Relaxed structures from a DFT study of these cases:
- (1-ethyl-1,4-cyclohexadiene)(ethylbenzene)ruthenium adsorbed on a full inhibitor layer of butanal (bound by butanal → C4H7O* + ½ H2; 5.6 per nm²) on bare TiN(100)
- the reaction [C4H7O]* + Ru(PhEt)(Et-chd) → [C4H7O]Ru(PhEt)* + Et-chd (Ru(PhEt)(Et-chd) = (1-ethyl-1,4-cyclohexadiene)(ethylbenzene)ruthenium) at a full inhibitor layer of butanal (bound by butanal → C4H7O* + ½ H2; 5.6 per nm²) on bare TiN(100)
- the reaction Ru(PhEt)(Et-chd) → Ru(PhEt)* + Et-chd* (Ru(PhEt)(Et-chd) = (1-ethyl-1,4-cyclohexadiene)(ethylbenzene)ruthenium) at a full inhibitor layer of butanal (bound by butanal → C4H7O* + ½ H2; 5.6 per nm²) on bare TiN(100)
- (1-ethyl-1,4-cyclohexadiene)(ethylbenzene)ruthenium adsorbed on a full inhibitor layer of butanal (bound by butanal → C4H7O* + ½ H2; 5.6 per nm²), less one molecule per cell, on bare TiN(100)
- the reaction [C4H7O]* + Ru(PhEt)(Et-chd) → [C4H7O]Ru(PhEt)* + Et-chd (Ru(PhEt)(Et-chd) = (1-ethyl-1,4-cyclohexadiene)(ethylbenzene)ruthenium) at a full inhibitor layer of butanal (bound by butanal → C4H7O* + ½ H2; 5.6 per nm²), less one molecule per cell, on bare TiN(100)
- the reaction Ru(PhEt)(Et-chd) → Ru(PhEt)* + Et-chd* (Ru(PhEt)(Et-chd) = (1-ethyl-1,4-cyclohexadiene)(ethylbenzene)ruthenium) at a full inhibitor layer of butanal (bound by butanal → C4H7O* + ½ H2; 5.6 per nm²), less one molecule per cell, on bare TiN(100)

They can include metastable forms and reference structures, such as a clean host or a free molecule. Learned potentials proposed many of the starting structures, and made any amorphous part.

A slab (C56H92N80O10RuTi80), relaxed in r2SCAN+rVV10 with the first 80 atoms held:
319
Lattice="13.3585 0 0 0 13.3585 0 0 0 32.5" pbc="T T F"
N 0 0 6
N 6.679 0 6
Ti 4.676 0.668 6
Ti 11.355 0.668 6
N 2.672 1.336 6
N 9.351 1.336 6
Ti 0.668 2.004 6
Ti 7.347 2.004 6
N 5.343 2.672 6
N 12.023 2.672 6
Ti 3.34 3.34 6
Ti 10.019 3.34 6
N 1.336 4.008 6
N 8.015 4.008 6
Ti 6.011 4.676 6
Ti 12.691 4.676 6
N 4.008 5.343 6
N 10.687 5.343 6
Ti 2.004 6.011 6
Ti 8.683 6.011 6
N 0 6.679 6
N 6.679 6.679 6
Ti 4.676 7.347 6
Ti 11.355 7.347 6
N 2.672 8.015 6
N 9.351 8.015 6
Ti 0.668 8.683 6
Ti 7.347 8.683 6
N 5.343 9.351 6
N 12.023 9.351 6
Ti 3.34 10.019 6
Ti 10.019 10.019 6
N 1.336 10.687 6
N 8.015 10.687 6
Ti 6.011 11.355 6
Ti 12.691 11.355 6
N 4.008 12.023 6
N 10.687 12.023 6
Ti 2.004 12.691 6
Ti 8.683 12.691 6
Ti 0 0 8.112
Ti 6.679 0 8.112
N 4.676 0.668 8.112
N 11.355 0.668 8.112
Ti 2.672 1.336 8.112
Ti 9.351 1.336 8.112
N 0.668 2.004 8.112
N 7.347 2.004 8.112
Ti 5.343 2.672 8.112
Ti 12.023 2.672 8.112
N 3.34 3.34 8.112
N 10.019 3.34 8.112
Ti 1.336 4.008 8.112
Ti 8.015 4.008 8.112
N 6.011 4.676 8.112
N 12.691 4.676 8.112
Ti 4.008 5.343 8.112
Ti 10.687 5.343 8.112
N 2.004 6.011 8.112
N 8.683 6.011 8.112
Ti 0 6.679 8.112
Ti 6.679 6.679 8.112
N 4.676 7.347 8.112
N 11.355 7.347 8.112
Ti 2.672 8.015 8.112
Ti 9.351 8.015 8.112
N 0.668 8.683 8.112
N 7.347 8.683 8.112
Ti 5.343 9.351 8.112
Ti 12.023 9.351 8.112
N 3.34 10.019 8.112
N 10.019 10.019 8.112
Ti 1.336 10.687 8.112
Ti 8.015 10.687 8.112
N 6.011 11.355 8.112
N 12.691 11.355 8.112
Ti 4.008 12.023 8.112
Ti 10.687 12.023 8.112
N 2.004 12.691 8.112
N 8.683 12.691 8.112
Ti 4.666 0.648 10.223
Ti 11.371 0.658 10.222
N 2.674 1.342 10.229
N 9.353 1.33 10.24
Ti 0.669 1.988 10.223
Ti 7.348 2.023 10.212
N 5.338 2.665 10.239
N 12.023 2.677 10.225
Ti 3.347 3.365 10.216
Ti 10.003 3.352 10.208
N 1.328 4.006 10.25
Ti 6.014 4.666 10.233
Ti 12.68 4.711 10.211
Ti 2.013 6.007 10.237
Ti 8.709 6.007 10.23
Ti 4.675 7.347 10.233
Ti 11.353 7.355 10.23
Ti 0.64 8.67 10.225
Ti 7.358 8.712 10.231
Ti 3.372 10.038 10.219
Ti 10.03 9.995 10.229
N 1.338 10.678 10.235
Ti 6.003 11.33 10.219
Ti 12.687 11.363 10.229
N 10.684 12.016 10.235
Ti 1.992 12.691 10.222
Ti 8.678 12.67 10.219
N 6.678 13.356 10.233
N 8.013 4.012 10.264
N 4.012 5.35 10.27
N 10.689 5.349 10.263
N 0.002 6.684 10.272
N 6.69 6.683 10.259
N 2.669 8.024 10.259
N 9.35 8.012 10.276
N 5.349 9.343 10.268
N 12.023 9.353 10.274
N 8.02 10.688 10.269
N 4.007 12.026 10.263
N 0.002 13.357 10.267
Ti 6.669 0 12.206
Ti 2.664 1.332 12.209
Ti 12.034 2.65 12.196
N 12.681 4.655 12.248
Ti 1.328 10.698 12.209
Ti 10.697 12.043 12.219
N 4.671 0.674 12.325
N 11.354 0.672 12.345
Ti 9.336 1.331 12.293
N 0.667 2.006 12.333
N 7.325 1.978 12.287
Ti 5.342 2.679 12.302
N 3.311 3.329 12.288
N 10.045 3.329 12.258
Ti 1.334 4.022 12.306
N 6.043 4.675 12.317
N 2.033 6.019 12.323
N 8.679 5.987 12.294
Ti 6.674 6.669 12.262
N 4.679 7.328 12.317
N 11.359 7.352 12.318
Ti 2.691 8.011 12.284
N 0.675 8.697 12.337
N 7.336 8.69 12.288
N 3.327 10.036 12.269
N 10.025 10.034 12.306
N 6.01 11.365 12.317
N 12.696 11.368 12.32
N 2 12.693 12.315
N 8.686 12.705 12.314
Ti 8.022 3.987 12.43
Ti 13.343 6.698 12.435
Ti 4.006 5.336 12.458
Ti 10.695 5.317 12.544
Ti 9.367 8.018 12.495
Ti 5.357 9.368 12.484
Ti 8.023 10.705 12.541
Ti 0.007 0.012 12.601
Ti 12.031 9.363 12.59
Ti 4 12.037 12.556
O 8.229 3.571 14.345
O 0.118 6.364 14.32
O 9.095 7.962 14.322
O 5.1 9.206 14.333
O 0.044 0.026 14.424
O 4.202 4.986 14.365
O 10.74 5.238 14.364
O 11.974 9.387 14.407
O 7.982 10.809 14.371
O 3.942 12.074 14.384
H 7.95 0.909 14.729
H 3.743 2.343 14.674
C 9.122 2.675 14.691
H 12.972 3.778 14.75
H 2.635 9.967 14.722
C 8.95 1.323 14.793
C 4.756 2.692 14.843
C 5.021 4.026 14.751
C 0.921 5.427 14.768
H 10.118 3.073 14.9
C 0.636 4.104 14.92
H 6.027 4.345 15.033
H 7.946 5.678 15.003
H 1.925 5.759 15.046
C 4.14 8.554 14.983
H 9.936 12.8 15.035
C 8.05 7.776 15.123
C 2.87 8.993 15.138
H 5.677 0.792 15.236
H 10.991 0.837 15.199
C 9.994 0.461 15.441
H 1.575 2.226 15.391
C 7.499 6.581 15.412
H 4.462 7.619 15.44
H 6.498 11.798 15.388
H 1.038 7.953 15.535
C 7.424 11.226 15.503
H 6.664 2.208 15.628
H 7.665 8.684 15.584
C 11.48 9.58 15.628
C 3.495 12.373 15.6
H 2.721 13.146 15.636
C 5.652 1.807 15.654
H 2.542 3.66 15.728
C 10.708 5.563 15.652
H 10.91 10.505 15.749
C 1.531 3.254 15.771
C 13.287 13.342 15.752
H 10.333 6.565 15.853
H 0.126 11.28 15.931
C 1.865 8.409 16.086
H 13.138 0.955 16.222
H 5.556 6.029 16.183
H 11.474 3.757 16.393
C 6.516 6.421 16.534
H 12.23 7.822 16.455
C 13.335 12.214 16.468
C 11.099 4.747 16.64
C 11.661 8.729 16.644
H 1.402 9.251 16.616
H 4.664 10.978 16.614
H 2.921 6.574 16.662
H 8.829 10.324 16.744
C 7.929 10.934 16.709
C 3.926 11.77 16.716
C 9.801 0.409 16.956
H 6.304 7.401 16.976
C 5.175 1.748 17.104
H 7.364 4.519 17.143
C 2.426 7.436 17.118
H 8.767 0.162 17.199
H 4.142 1.397 17.167
C 1.08 3.245 17.233
H 0.065 2.854 17.343
H 10.026 1.383 17.397
H 10.445 13.013 17.414
H 5.221 2.744 17.551
H 1.083 4.264 17.628
C 7.072 5.471 17.598
H 5.794 1.074 17.702
H 1.622 7.052 17.752
H 3.161 7.93 17.759
H 6.475 12.007 17.83
H 1.746 2.639 17.854
C 13.14 12.122 17.945
C 11.103 8.932 18.013
C 7.3 11.31 18.007
H 2.582 12.788 18.005
C 11.07 5.109 18.086
H 7.964 5.894 18.065
H 10.705 9.948 18.111
H 12.211 11.565 18.134
C 3.438 12.109 18.084
H 10.57 6.075 18.213
H 10.245 8.262 18.171
H 6.027 9.562 18.186
H 12.297 0.729 18.374
H 6.338 5.261 18.38
H 2.315 10.268 18.385
H 0.567 11.485 18.364
H 12.097 5.247 18.455
H 0.683 0.626 18.618
H 9.353 3.895 18.631
H 8.027 11.838 18.637
H 4.213 12.66 18.635
C 13.103 0.075 18.716
C 6.796 10.08 18.765
H 10.904 3.087 18.859
C 10.387 4.047 18.947
H 7.608 9.368 18.936
C 3.069 10.869 18.897
H 12.526 7.64 19.006
H 12.988 9.341 19.017
H 3.945 10.233 19.038
H 3.176 4.446 19.08
C 12.14 8.658 19.103
H 5.057 6.95 19.223
H 3.84 2.089 19.552
H 13.247 3.395 19.649
H 6.374 10.351 19.735
H 12.937 13.236 19.776
H 2.686 11.137 19.885
H 10.391 4.326 20.002
H 5.345 2.829 20.114
C 3.574 4.167 20.053
H 2.731 6.74 20.062
H 4.638 8.406 20.131
H 11.713 8.761 20.103
C 4.248 2.823 20.248
C 4.802 7.33 20.214
H 0.3 5.788 20.281
C 0.121 3.656 20.672
C 3.561 6.626 20.767
H 5.668 7.175 20.863
C 0.35 5.013 21.036
C 3.805 5.168 21.033
H 0.142 1.616 21.378
C 0.265 2.658 21.644
C 3.781 2.525 21.657
Ru 2.152 3.919 21.661
H 3.256 7.116 21.699
H 5.791 4.623 21.867
H 3.563 1.504 21.953
C 4.738 4.773 22.165
C 0.59 5.377 22.391
C 4.026 3.524 22.634
H 0.71 6.424 22.642
H 4.726 5.542 22.942
C 0.642 3.018 22.968
C 0.749 4.384 23.376
H 0.819 2.239 23.701
H 3.992 3.279 23.691
H 2.79 5.926 24.444
C 1.048 4.705 24.815
H 1.328 6.866 24.752
C 1.874 5.965 25.035
H 1.569 3.847 25.247
H 0.099 4.786 25.359
H 2.145 6.066 26.087

A slab (C56H92N80O10RuTi80), relaxed in r2SCAN+rVV10 with the first 80 atoms held:
319
Lattice="13.3585 0 0 0 13.3585 0 0 0 32.5" pbc="T T F"
N 0 0 6
N 6.679 0 6
Ti 4.676 0.668 6
Ti 11.355 0.668 6
N 2.672 1.336 6
N 9.351 1.336 6
Ti 0.668 2.004 6
Ti 7.347 2.004 6
N 5.343 2.672 6
N 12.023 2.672 6
Ti 3.34 3.34 6
Ti 10.019 3.34 6
N 1.336 4.008 6
N 8.015 4.008 6
Ti 6.011 4.676 6
Ti 12.691 4.676 6
N 4.008 5.343 6
N 10.687 5.343 6
Ti 2.004 6.011 6
Ti 8.683 6.011 6
N 0 6.679 6
N 6.679 6.679 6
Ti 4.676 7.347 6
Ti 11.355 7.347 6
N 2.672 8.015 6
N 9.351 8.015 6
Ti 0.668 8.683 6
Ti 7.347 8.683 6
N 5.343 9.351 6
N 12.023 9.351 6
Ti 3.34 10.019 6
Ti 10.019 10.019 6
N 1.336 10.687 6
N 8.015 10.687 6
Ti 6.011 11.355 6
Ti 12.691 11.355 6
N 4.008 12.023 6
N 10.687 12.023 6
Ti 2.004 12.691 6
Ti 8.683 12.691 6
Ti 0 0 8.112
Ti 6.679 0 8.112
N 4.676 0.668 8.112
N 11.355 0.668 8.112
Ti 2.672 1.336 8.112
Ti 9.351 1.336 8.112
N 0.668 2.004 8.112
N 7.347 2.004 8.112
Ti 5.343 2.672 8.112
Ti 12.023 2.672 8.112
N 3.34 3.34 8.112
N 10.019 3.34 8.112
Ti 1.336 4.008 8.112
Ti 8.015 4.008 8.112
N 6.011 4.676 8.112
N 12.691 4.676 8.112
Ti 4.008 5.343 8.112
Ti 10.687 5.343 8.112
N 2.004 6.011 8.112
N 8.683 6.011 8.112
Ti 0 6.679 8.112
Ti 6.679 6.679 8.112
N 4.676 7.347 8.112
N 11.355 7.347 8.112
Ti 2.672 8.015 8.112
Ti 9.351 8.015 8.112
N 0.668 8.683 8.112
N 7.347 8.683 8.112
Ti 5.343 9.351 8.112
Ti 12.023 9.351 8.112
N 3.34 10.019 8.112
N 10.019 10.019 8.112
Ti 1.336 10.687 8.112
Ti 8.015 10.687 8.112
N 6.011 11.355 8.112
N 12.691 11.355 8.112
Ti 4.008 12.023 8.112
Ti 10.687 12.023 8.112
N 2.004 12.691 8.112
N 8.683 12.691 8.112
Ti 4.665 0.647 10.224
Ti 11.366 0.66 10.218
N 2.674 1.342 10.23
N 9.353 1.331 10.241
Ti 0.67 1.99 10.221
Ti 7.35 2.023 10.216
N 5.338 2.664 10.239
N 12.022 2.677 10.226
Ti 3.348 3.365 10.216
Ti 10.003 3.353 10.208
N 1.328 4.007 10.248
Ti 6.014 4.666 10.236
Ti 12.679 4.712 10.209
Ti 2.014 6.007 10.238
Ti 8.707 6.007 10.231
Ti 4.674 7.344 10.234
Ti 11.353 7.358 10.23
Ti 0.642 8.667 10.225
Ti 7.357 8.713 10.231
Ti 3.372 10.038 10.219
Ti 10.029 9.996 10.228
N 1.338 10.678 10.235
Ti 6.001 11.332 10.22
Ti 12.687 11.36 10.227
N 10.683 12.017 10.234
Ti 1.996 12.69 10.223
Ti 8.677 12.67 10.219
N 6.678 13.356 10.234
N 8.013 4.012 10.266
N 4.012 5.348 10.272
N 10.688 5.351 10.262
N 0.003 6.684 10.272
N 6.689 6.683 10.261
N 2.67 8.023 10.26
N 9.349 8.012 10.277
N 5.348 9.342 10.269
N 12.024 9.353 10.272
N 8.019 10.689 10.27
N 4.007 12.025 10.264
N 0.001 13.356 10.263
Ti 6.668 0.001 12.208
Ti 2.664 1.33 12.211
Ti 12.034 2.653 12.197
N 12.68 4.657 12.242
Ti 1.331 10.696 12.207
Ti 10.695 12.04 12.217
N 4.67 0.671 12.325
N 11.352 0.674 12.337
Ti 9.343 1.331 12.299
N 0.666 2.007 12.336
N 7.327 1.977 12.297
Ti 5.34 2.679 12.3
N 3.309 3.326 12.286
N 10.047 3.332 12.258
Ti 1.328 4.015 12.303
N 6.042 4.674 12.323
N 2.034 6.017 12.324
N 8.679 5.989 12.294
Ti 6.674 6.667 12.269
N 4.679 7.324 12.317
N 11.36 7.358 12.318
Ti 2.691 8.009 12.29
N 0.677 8.695 12.336
N 7.334 8.696 12.286
N 3.326 10.039 12.27
N 10.028 10.034 12.302
N 6.008 11.366 12.317
N 12.695 11.365 12.319
N 2.001 12.691 12.316
N 8.686 12.708 12.316
Ti 8.024 3.986 12.437
Ti 13.347 6.697 12.441
Ti -0.001 0.015 12.546
Ti 4.003 5.331 12.466
Ti 10.697 5.322 12.535
Ti 9.367 8.025 12.49
Ti 5.357 9.371 12.475
Ti 8.021 10.708 12.545
Ti 12.034 9.364 12.593
Ti 3.998 12.038 12.58
O 0.121 6.344 14.314
O 9.067 7.973 14.32
O 5.08 9.2 14.326
O 8.254 3.579 14.352
O 4.181 4.954 14.373
O 10.75 5.265 14.357
O 12.012 9.41 14.407
O 8.019 10.819 14.366
O 3.961 12.072 14.403
O 0.028 13.356 14.398
H 8.083 0.898 14.749
H 3.734 2.304 14.704
C 9.177 2.716 14.704
C 5.01 3.995 14.747
C 9.063 1.358 14.81
C 4.749 2.661 14.845
H 12.87 3.788 14.764
C 0.893 5.374 14.758
H 2.624 9.972 14.754
H 10.157 3.154 14.917
C 0.55 4.069 14.927
C 4.108 8.525 14.933
H 6.021 4.317 15.006
H 1.913 5.665 15.02
H 5.696 0.759 15.124
H 7.943 5.686 15.056
C 7.982 7.791 15.069
C 2.847 8.975 15.123
H 10.112 12.877 15.104
H 11.133 0.94 15.204
H 4.412 7.559 15.333
H 1.371 2.137 15.395
C 7.454 6.595 15.395
H 0.768 11.712 15.388
C 10.146 0.553 15.473
H 6.706 2.168 15.477
H 1.012 7.937 15.535
H 7.54 8.708 15.455
C 0.286 12.688 15.516
C 5.701 1.761 15.574
C 10.652 5.672 15.619
C 7.692 11.269 15.571
H 6.874 11.995 15.596
H 2.447 3.512 15.688
H 10.251 6.675 15.736
C 11.675 9.737 15.651
C 3.735 12.276 15.699
C 1.413 3.171 15.761
H 11.33 10.767 15.78
H 3.031 13.085 15.918
H 5.483 6.049 16.092
C 1.858 8.37 16.075
H 4.963 10.746 16.41
H 11.412 3.938 16.533
C 6.42 6.462 16.475
H 12.108 7.883 16.504
H 2.893 6.499 16.571
H 1.418 9.201 16.642
H 9.072 10.102 16.608
C 10.998 4.932 16.681
C 11.75 8.894 16.687
C 8.285 10.847 16.696
C 4.289 11.554 16.682
C 13.343 13.148 16.738
H 12.857 0.758 16.811
H 6.177 7.455 16.873
C 9.969 0.549 16.992
C 5.35 1.656 17.057
C 2.437 7.362 17.063
H 4.317 1.332 17.202
C 1.001 3.211 17.234
H 7.246 4.59 17.191
H 8.944 0.286 17.257
H 10.172 1.545 17.396
H 13.318 2.906 17.369
H 5.467 2.631 17.533
H 10.639 13.191 17.472
H 5.999 0.941 17.569
H 1.102 4.228 17.622
C 6.923 5.553 17.598
H 1.651 6.984 17.722
H 3.21 7.822 17.684
H 1.625 2.551 17.84
H 0.948 11.593 17.813
H 7.145 12.095 17.98
C 0.227 12.394 18.002
C 10.847 5.405 18.088
H 7.783 5.998 18.104
H 10.243 6.319 18.1
C 11.356 9.26 18.078
H 11.075 10.318 18.116
C 7.871 11.28 18.059
C 4.009 11.792 18.128
H 3.303 12.62 18.232
H 6.144 5.364 18.341
H 12.661 11.895 18.322
H 10.457 8.698 18.369
H 6.388 9.729 18.36
H 2.526 10.222 18.404
H 11.826 5.683 18.498
H 8.732 11.682 18.607
H 4.928 12.109 18.638
H 9.24 4.056 18.653
H 4.173 9.72 18.76
C 3.47 10.551 18.842
H 1.62 0.455 18.9
H 0.006 9.524 18.872
C 7.27 10.127 18.864
H 10.855 3.448 19.021
C 10.232 4.347 19.002
H 3.41 5.196 19.005
H 7.985 9.307 18.969
H 12.708 7.901 19.087
C 12.455 8.964 19.1
H 3.731 2.737 19.204
C 0.699 13.285 19.151
H 13.302 0.682 19.383
H 0.389 5.735 19.393
H 5.676 7.355 19.561
H 13.35 3.288 19.799
H 5.294 3.184 19.905
C 3.725 4.756 19.948
H 6.978 10.45 19.866
H 3.307 10.746 19.905
C 4.201 3.318 19.999
H 10.146 4.708 20.028
H 12.136 9.219 20.113
H 0.878 12.7 20.055
H 3.279 7.409 20.223
C 0.406 5.341 20.402
C 0.218 3.954 20.621
C 5.398 7.656 20.574
H 5.399 8.746 20.615
C 4.029 7.092 20.956
C 4.044 5.592 21.052
C 3.627 2.927 21.344
H 0.91 7.251 21.267
H 6.175 7.296 21.252
H 3.245 1.923 21.502
Ru 2.206 4.535 21.459
C 0.713 6.205 21.472
H 5.895 4.673 21.869
H 3.725 7.512 21.922
C 0.29 3.47 21.953
H 0.163 2.412 22.148
C 4.86 4.937 22.154
C 3.959 3.757 22.443
C 0.857 5.721 22.805
C 0.599 4.338 23.022
H 4.919 5.603 23.018
H 3.836 3.402 23.461
H 1.588 7.578 23.501
C 1.151 6.674 23.932
H 0.701 3.922 24.016
H 0.205 6.985 24.394
H 3.014 5.776 24.552
C 2.083 6.122 25.004
H 1.637 5.282 25.538
H 2.316 6.89 25.743

A slab (C52H85N80O9RuTi80), relaxed in r2SCAN+rVV10 with the first 80 atoms held:
307
Lattice="13.3585 0 0 0 13.3585 0 0 0 32.5" pbc="T T F"
N 0 0 6
N 6.679 0 6
Ti 4.676 0.668 6
Ti 11.355 0.668 6
N 2.672 1.336 6
N 9.351 1.336 6
Ti 0.668 2.004 6
Ti 7.347 2.004 6
N 5.343 2.672 6
N 12.023 2.672 6
Ti 3.34 3.34 6
Ti 10.019 3.34 6
N 1.336 4.008 6
N 8.015 4.008 6
Ti 6.011 4.676 6
Ti 12.691 4.676 6
N 4.008 5.343 6
N 10.687 5.343 6
Ti 2.004 6.011 6
Ti 8.683 6.011 6
N 0 6.679 6
N 6.679 6.679 6
Ti 4.676 7.347 6
Ti 11.355 7.347 6
N 2.672 8.015 6
N 9.351 8.015 6
Ti 0.668 8.683 6
Ti 7.347 8.683 6
N 5.343 9.351 6
N 12.023 9.351 6
Ti 3.34 10.019 6
Ti 10.019 10.019 6
N 1.336 10.687 6
N 8.015 10.687 6
Ti 6.011 11.355 6
Ti 12.691 11.355 6
N 4.008 12.023 6
N 10.687 12.023 6
Ti 2.004 12.691 6
Ti 8.683 12.691 6
Ti 0 0 8.112
Ti 6.679 0 8.112
N 4.676 0.668 8.112
N 11.355 0.668 8.112
Ti 2.672 1.336 8.112
Ti 9.351 1.336 8.112
N 0.668 2.004 8.112
N 7.347 2.004 8.112
Ti 5.343 2.672 8.112
Ti 12.023 2.672 8.112
N 3.34 3.34 8.112
N 10.019 3.34 8.112
Ti 1.336 4.008 8.112
Ti 8.015 4.008 8.112
N 6.011 4.676 8.112
N 12.691 4.676 8.112
Ti 4.008 5.343 8.112
Ti 10.687 5.343 8.112
N 2.004 6.011 8.112
N 8.683 6.011 8.112
Ti 0 6.679 8.112
Ti 6.679 6.679 8.112
N 4.676 7.347 8.112
N 11.355 7.347 8.112
Ti 2.672 8.015 8.112
Ti 9.351 8.015 8.112
N 0.668 8.683 8.112
N 7.347 8.683 8.112
Ti 5.343 9.351 8.112
Ti 12.023 9.351 8.112
N 3.34 10.019 8.112
N 10.019 10.019 8.112
Ti 1.336 10.687 8.112
Ti 8.015 10.687 8.112
N 6.011 11.355 8.112
N 12.691 11.355 8.112
Ti 4.008 12.023 8.112
Ti 10.687 12.023 8.112
N 2.004 12.691 8.112
N 8.683 12.691 8.112
Ti 4.673 0.647 10.218
Ti 11.361 0.673 10.227
N 2.674 1.335 10.223
Ti 0.658 1.969 10.206
Ti 7.353 2.024 10.216
N 5.344 2.666 10.243
N 12.021 2.675 10.231
Ti 3.359 3.355 10.195
Ti 10.009 3.351 10.223
N 1.33 4.007 10.234
Ti 6.013 4.675 10.24
Ti 12.661 4.691 10.215
Ti 2.034 6.026 10.23
Ti 8.707 6.002 10.233
N 0.002 6.68 10.238
Ti 4.672 7.344 10.232
Ti 11.34 7.357 10.232
Ti 0.652 8.684 10.23
Ti 7.352 8.704 10.237
Ti 3.368 10.019 10.232
Ti 10.027 9.999 10.226
N 1.339 10.68 10.236
Ti 6.004 11.334 10.219
Ti 12.684 11.362 10.229
N 10.683 12.02 10.24
Ti 2.001 12.681 10.217
Ti 8.679 12.673 10.223
N 6.681 13.356 10.235
N 9.352 1.334 10.253
N 8.012 4.012 10.268
N 4.016 5.345 10.26
N 10.689 5.348 10.268
N 6.689 6.682 10.27
N 2.671 8.023 10.254
N 9.345 8.013 10.273
N 5.349 9.342 10.275
N 12.024 9.352 10.271
N 8.018 10.688 10.27
N 4.008 12.02 10.262
N 13.357 13.352 10.266
Ti 6.673 0.005 12.209
Ti 2.668 1.327 12.2
Ti 12.052 2.669 12.229
Ti 1.346 4.008 12.209
Ti 0.014 6.677 12.231
Ti 1.324 10.694 12.215
Ti 10.695 12.038 12.226
N 4.675 0.675 12.323
N 11.343 0.674 12.339
Ti 9.342 1.336 12.317
N 0.68 2.011 12.304
N 7.322 1.98 12.29
Ti 5.321 2.672 12.296
N 3.31 3.315 12.252
N 10.046 3.337 12.291
N 6.031 4.671 12.34
N 12.717 4.667 12.328
N 8.68 5.988 12.291
Ti 6.675 6.666 12.307
N 4.68 7.314 12.304
N 11.366 7.347 12.327
Ti 2.687 8.001 12.336
N 0.677 8.685 12.342
N 7.329 8.696 12.295
N 3.325 10.039 12.289
N 10.03 10.035 12.312
N 6.005 11.368 12.325
N 12.696 11.371 12.337
N 2.001 12.691 12.305
N 8.686 12.708 12.322
Ti 8.008 3.992 12.439
Ti 3.99 5.326 12.433
N 2.001 6.001 12.357
Ti 13.35 0.018 12.527
Ti 10.696 5.327 12.542
Ti 9.368 8.023 12.465
Ti 5.356 9.353 12.456
Ti 8.016 10.706 12.535
Ti 4.006 12.041 12.526
Ti 12.034 9.346 12.563
O 4.028 4.924 14.334
O 9.09 8.004 14.312
O 0.054 0.243 14.384
O 8.16 3.619 14.354
O 10.711 5.356 14.377
O 5.042 9.182 14.359
O 12.014 9.415 14.399
O 7.96 10.816 14.376
O 3.873 12.146 14.389
H 0.425 6.627 14.526
H 7.857 0.987 14.726
H 12.041 2.461 14.693
H 3.411 7.001 14.703
H 3.411 2.371 14.824
C 9.036 2.734 14.77
C 4.81 3.951 14.775
H 7.777 5.74 14.849
C 2.994 7.996 14.828
C 3.816 9.09 14.803
C 8.86 1.383 14.865
H 1.884 12.31 14.888
C 4.454 2.655 14.972
H 5.837 4.235 15.017
C 7.965 7.836 14.984
H 10.005 3.156 15.062
H 1.065 8.938 15.09
C 7.308 6.668 15.162
H 3.402 10.023 15.19
H 6.39 11.86 15.195
C 0.279 1.227 15.251
C 12.923 2.36 15.334
H 11.29 7.09 15.296
H 10.455 10.408 15.289
C 2.896 12.24 15.296
H 5.268 0.719 15.416
H 10.858 0.755 15.383
H 7.561 8.746 15.429
C 11.475 10.046 15.446
C 7.292 11.284 15.427
H 9.656 12.833 15.4
C 10.822 6.121 15.464
C 0.838 6.856 15.52
C 1.658 8.13 15.529
C 9.823 0.528 15.647
H 6.346 2.083 15.75
H 5.263 6.238 15.686
C 5.308 1.744 15.801
H 13.133 4.416 15.796
H 1.444 5.988 15.797
H 1.119 1.048 15.924
C 6.183 6.594 16.153
H 13.34 6.923 16.19
C 13.131 3.458 16.327
H 5.96 7.603 16.517
H 1.933 3.338 16.571
H 1.825 8.406 16.575
C 12.115 10.214 16.611
C 3.088 12.23 16.622
C 10.372 5.774 16.675
H 13.12 9.809 16.716
C 7.651 11.039 16.694
H 9.86 4.822 16.803
H 8.519 10.407 16.873
H 12.247 3.521 16.977
H 6.888 4.699 16.962
H 4.102 12.156 17.007
C 9.619 0.743 17.149
H 1.012 12.277 17.067
C 1.025 3.326 17.182
H 3.799 1.451 17.343
C 4.842 1.767 17.261
C 6.546 5.674 17.323
H 8.591 0.512 17.435
H 9.81 1.789 17.406
H 3.384 6.439 17.417
H 10.546 11.316 17.522
H 11.09 7.554 17.564
C 1.965 12.273 17.607
H 6.184 12.305 17.558
H 10.289 0.12 17.743
H 4.92 2.779 17.664
H 1.021 2.395 17.754
H 5.339 9.969 17.837
C 11.545 10.949 17.776
H 5.446 1.103 17.885
H 1.102 4.145 17.901
H 7.359 6.1 17.917
C 10.52 6.667 17.859
C 6.868 11.51 17.873
H 5.69 5.506 17.981
H 12.157 11.841 17.973
H 1.936 10.144 18.069
H 0.994 6.377 18.182
H 9.534 7.033 18.177
H 2.003 13.209 18.183
C 3.083 6.917 18.344
C 6.075 10.38 18.533
C 2.004 11.102 18.59
H 7.541 11.958 18.614
H 12.197 5.642 18.795
C 1.748 6.88 18.772
H 6.74 9.564 18.832
H 5.095 7.528 18.882
H 10.756 9.306 18.961
C 11.189 5.98 19.05
C 11.485 10.113 19.056
C 4.053 7.54 19.173
H 2.939 11.096 19.156
H 12.456 9.659 19.271
H 1.179 11.159 19.305
H 10.619 5.101 19.364
H 5.547 10.728 19.424
H 4.908 4.16 19.54
H 2.761 2.913 19.575
H 11.26 6.653 19.908
H 11.202 10.727 19.914
C 1.391 7.468 20.017
C 4.225 4.269 20.377
Ru 3.021 6.064 20.444
H 0.369 7.383 20.369
C 3.67 8.228 20.36
C 3.075 3.301 20.546
H 6.321 5.939 20.579
H 0.995 4.149 20.834
C 2.334 8.201 20.8
H 4.43 8.73 20.945
C 2.043 4.264 21.094
H 3.291 2.435 21.197
C 4.613 5.046 21.497
H 7.081 3.796 21.641
C 5.98 5.665 21.583
H 1.495 9.889 21.769
C 1.875 8.898 22.05
C 6.992 4.713 22.226
C 2.424 5.031 22.226
H 5.93 6.592 22.166
H 7.981 5.172 22.296
H 1.015 8.349 22.446
C 3.818 4.804 22.768
H 1.671 5.508 22.845
H 3.741 9.711 22.828
C 2.933 9.045 23.135
H 3.982 3.816 23.234
H 6.68 4.435 23.235
H 3.37 8.073 23.375
H 4.07 5.562 23.515
H 2.496 9.461 24.042
